Relaxed structures: P42/nmc HfO2(100) on P-4m2 InGaSb2(112) [zincblende (110)]

3 cells of HfO2(100) on 1 of InGaSb2(112), with [011] along [1-10]; the film is strained by +2.4% and −0.2% in the plane and −1.1% along its normal. The learned potential PET-MAD placed the film on the substrate, for up to three pairs of terminations. DFT then relaxed up to 6 Å on each side of the interface, with the rest of the substrate held and the rest of the film rigid, and the same atoms of each slab alone.

The interface (10 Ga, 33 Hf, 10 In, 66 O and 20 Sb atoms), relaxed in r2SCAN+rVV10:
139
Lattice="6.2857 0 0 0 8.9621 0 0 0 56" pbc="T T F"
Sb 1.496 8.559 7.443
Sb 1.278 4.318 7.594
In 2.678 1.993 8.286
Ga 2.702 6.405 8.35
In 0.081 8.692 9.918
Ga 0.04 4.2 9.967
Sb 4.767 6.367 9.972
Sb 4.758 2.045 10.128
Sb 1.571 4.149 12.181
Ga 3.143 1.987 12.258
In 3.143 6.468 12.258
Sb 1.571 8.787 12.336
Sb 4.714 1.944 14.421
In 0 4.263 14.498
Ga 0 8.745 14.498
Sb 4.714 6.583 14.576
In 3.143 2.059 16.739
Ga 3.143 6.54 16.739
Sb 1.571 8.702 16.661
Sb 1.571 4.378 16.816
Sb 4.714 6.498 18.901
Ga 0 4.336 18.979
In 0 8.817 18.979
Sb 4.714 2.174 19.056
Sb 1.571 4.294 21.142
Ga 3.143 2.132 21.219
In 3.143 6.613 21.219
Sb 1.571 8.932 21.297
In 6.245 4.329 23.406
Ga 6.267 8.886 23.429
Sb 4.642 2.042 23.462
Sb 4.731 6.695 23.542
Sb 1.601 8.781 25.567
Sb 1.562 4.481 25.67
Ga 3.143 6.605 25.699
In 3.128 2.157 25.893
In 5.868 8.818 27.457
Ga 6.182 4.481 27.722
Sb 4.42 6.535 28.012
Sb 4.734 2.314 28.268
O 1.103 4.41 29.076
O 5.714 7.998 30.725
Hf 1.808 4.319 30.815
O 1.769 6.483 30.836
O 1.147 2.2 30.929
O 3.803 4.994 30.874
O 3.613 0.461 31.006
Hf 5.668 1.076 30.97
Hf 3.732 7.22 31.029
O 0.452 4.797 32.34
Hf 0.597 7.152 32.319
Hf 2.389 1.3 32.444
O 4.99 2.233 32.453
O 0.523 0.324 32.615
O 2.713 3.387 32.652
Hf 4.552 4.376 32.684
O 4.834 6.539 32.667
O 2.626 7.897 32.676
O 3.352 0.88 34.249
Hf 5.601 1.354 34.345
O 1.175 2.24 34.336
Hf 1.375 4.314 34.305
O 3.323 5.246 34.273
O 1.063 6.583 34.27
O 5.485 3.79 34.403
Hf 3.607 7.352 34.389
O 5.344 8.312 34.548
O 0.598 0.462 36.094
Hf 2.461 1.389 36.091
O 4.771 1.955 36.091
O 2.693 3.45 36.094
Hf 4.557 4.376 36.091
O 0.581 4.943 36.091
O 4.788 6.437 36.094
Hf 0.366 7.363 36.091
O 2.676 7.93 36.091
O 3.301 0.779 37.855
Hf 5.616 1.355 37.855
O 1.193 2.28 37.857
O 5.396 3.766 37.855
Hf 1.425 4.343 37.855
O 3.289 5.268 37.857
O 1.205 6.754 37.855
Hf 3.521 7.33 37.855
O 5.384 8.255 37.857
O 0.598 0.462 39.62
Hf 2.461 1.389 39.617
O 4.771 1.955 39.617
O 2.693 3.45 39.62
Hf 4.557 4.376 39.617
O 0.581 4.943 39.617
O 4.788 6.437 39.62
Hf 0.366 7.363 39.617
O 2.676 7.93 39.617
O 3.301 0.779 41.381
Hf 5.616 1.355 41.38
O 1.193 2.28 41.383
O 5.396 3.766 41.381
Hf 1.425 4.343 41.38
O 3.289 5.268 41.383
O 1.205 6.754 41.381
Hf 3.521 7.33 41.38
O 5.384 8.255 41.383
O 0.598 0.462 43.146
Hf 2.461 1.389 43.143
O 4.771 1.955 43.143
O 2.693 3.45 43.146
Hf 4.557 4.376 43.143
O 0.581 4.943 43.143
O 4.788 6.437 43.146
Hf 0.366 7.363 43.143
O 2.676 7.93 43.143
Hf 5.65 1.309 44.805
O 1.158 2.29 44.789
Hf 1.46 4.296 44.805
O 3.253 5.277 44.789
Hf 3.555 7.283 44.805
O 5.348 8.264 44.789
O 3.286 0.803 44.957
O 5.381 3.791 44.957
O 1.191 6.778 44.957
O 0.791 0.318 46.724
O 4.947 1.85 46.7
O 2.886 3.305 46.724
O 0.757 4.837 46.7
O 4.981 6.293 46.724
O 2.852 7.825 46.7
Hf 2.796 1.137 46.975
Hf 4.891 4.124 46.975
Hf 0.701 7.112 46.975
Hf 5.977 1.099 48.234
Hf 1.787 4.087 48.234
Hf 3.882 7.074 48.234
O 3.877 0.371 48.501
O 1.648 1.953 48.548
O 5.972 3.358 48.501
O 3.744 4.941 48.548
O 1.781 6.346 48.501
O 5.839 7.928 48.548

The strained slab of P42/nmc HfO2(100) alone (33 Hf and 66 O atoms), relaxed in r2SCAN+rVV10:
99
Lattice="6.2857 0 0 0 8.9621 0 0 0 32" pbc="T T F"
O 3.893 0.355 7.128
O 1.662 1.932 7.087
O 5.988 3.342 7.128
O 3.758 4.92 7.087
O 1.798 6.33 7.128
O 5.853 7.907 7.087
Hf 5.99 1.085 7.397
Hf 1.799 4.072 7.397
Hf 3.894 7.06 7.397
Hf 2.805 1.121 8.652
Hf 4.9 4.109 8.652
Hf 0.709 7.096 8.652
O 0.794 0.304 8.908
O 4.952 1.843 8.917
O 2.89 3.292 8.908
O 0.761 4.831 8.917
O 4.985 6.279 8.908
O 2.857 7.818 8.917
O 3.311 0.789 10.664
O 5.406 3.776 10.664
O 1.216 6.764 10.664
Hf 5.654 1.278 10.809
O 1.171 2.26 10.827
Hf 1.464 4.265 10.809
O 3.266 5.248 10.827
Hf 3.559 7.253 10.809
O 5.361 8.235 10.827
O 0.605 0.443 12.474
Hf 2.469 1.369 12.472
O 4.779 1.936 12.471
O 2.7 3.431 12.474
Hf 4.564 4.357 12.472
O 0.588 4.924 12.471
O 4.796 6.418 12.474
Hf 0.374 7.344 12.472
O 2.683 7.911 12.471
O 3.308 0.76 14.235
Hf 5.623 1.337 14.235
O 1.201 2.261 14.237
O 5.403 3.747 14.235
Hf 1.433 4.324 14.235
O 3.296 5.248 14.237
O 1.213 6.735 14.235
Hf 3.528 7.311 14.235
O 5.391 8.236 14.237
O 0.605 0.443 16
Hf 2.469 1.369 15.998
O 4.779 1.936 15.997
O 2.7 3.431 16
Hf 4.564 4.357 15.998
O 0.588 4.924 15.997
O 4.796 6.418 16
Hf 0.374 7.344 15.998
O 2.683 7.911 15.997
O 3.308 0.76 17.761
Hf 5.623 1.337 17.761
O 1.201 2.261 17.763
O 5.403 3.747 17.761
Hf 1.433 4.324 17.761
O 3.296 5.248 17.763
O 1.213 6.735 17.761
Hf 3.528 7.311 17.761
O 5.391 8.236 17.763
O 0.605 0.443 19.526
Hf 2.469 1.369 19.523
O 4.779 1.936 19.523
O 2.7 3.431 19.526
Hf 4.564 4.357 19.523
O 0.588 4.924 19.523
O 4.796 6.418 19.526
Hf 0.374 7.344 19.523
O 2.683 7.911 19.523
Hf 5.658 1.29 21.186
O 1.165 2.271 21.169
Hf 1.467 4.277 21.186
O 3.26 5.258 21.169
Hf 3.562 7.264 21.186
O 5.356 8.245 21.169
O 3.293 0.784 21.337
O 5.389 3.772 21.337
O 1.198 6.759 21.337
O 0.798 0.299 23.105
O 4.954 1.831 23.081
O 2.894 3.286 23.105
O 0.764 4.818 23.081
O 4.989 6.274 23.105
O 2.859 7.806 23.081
Hf 2.803 1.118 23.355
Hf 4.899 4.105 23.355
Hf 0.708 7.093 23.355
Hf 5.985 1.081 24.614
Hf 1.794 4.068 24.614
Hf 3.89 7.055 24.614
O 3.884 0.352 24.881
O 1.656 1.934 24.928
O 5.979 3.339 24.881
O 3.751 4.921 24.928
O 1.789 6.327 24.881
O 5.846 7.909 24.928
